Ti7Rh6 (R-3m)

This crystal was built from Ta7Rh6 (R-3m; itself a constructed crystal) by replacing Ta by Ti.

How was it computed?
The geometry is from r2SCAN (VASP, 450 eV cutoff) under symmetry constraints. Values from PBEsol (VASP) and the machine-learned potential MACE-MPA-0 follow a separate relaxation.

Computing times, on virtual CPUs of a shared Intel Xeon server
Method | k-points | One run
r2SCAN (VASP) | 7×7×7 | not given
r2SCAN (GPAW) | 7×7×7 | 23 min on 8 CPUs
PBEsol (VASP) | 7×7×7 | not given
MACE-MPA-0 | n/a | under 1 s on 1 CPU
One run is the wall time to compute the 13-atom cell from scratch, at fixed geometry with those k-points, plus any analysis of its bands, orbitals and charges, which differs between methods.

The density of states is a broadened average over interpolated bands, and can be 20% or more from the value at the Fermi level itself.

Where are the atoms?
Trigonal, R-3m (No. 166, hexagonal axes), with a = 5.259 Å, c = 25.065 Å
Rh 18h (0.3370, 0.1685, 0.0785)
Ti 3a (0, 0, 0), 6c (0, 0, 0.1674), 6c (0, 0, 0.3452), 6c (0, 0, 0.4501)

What does the calculation predict?
Property | r2SCAN | PBEsol | MACE-MPA-0
Formation energy (eV/atom) | −0.633 | −0.600 | −0.584
Volume per atom (Å³) | 15.39 | 15.02 | 15.65
Bulk modulus (GPa) | n/a | n/a | 171
Density of states within 0.4 eV of E_F (states/eV per atom) | 1.01 | 1.04 | n/a

It has no band gap in r2SCAN, and the states at the Fermi level are mainly Ti d and Rh d.

What is known of its stability?
At 0 K, MACE-MPA-0 finds no imaginary vibration in a supercell of 52 atoms.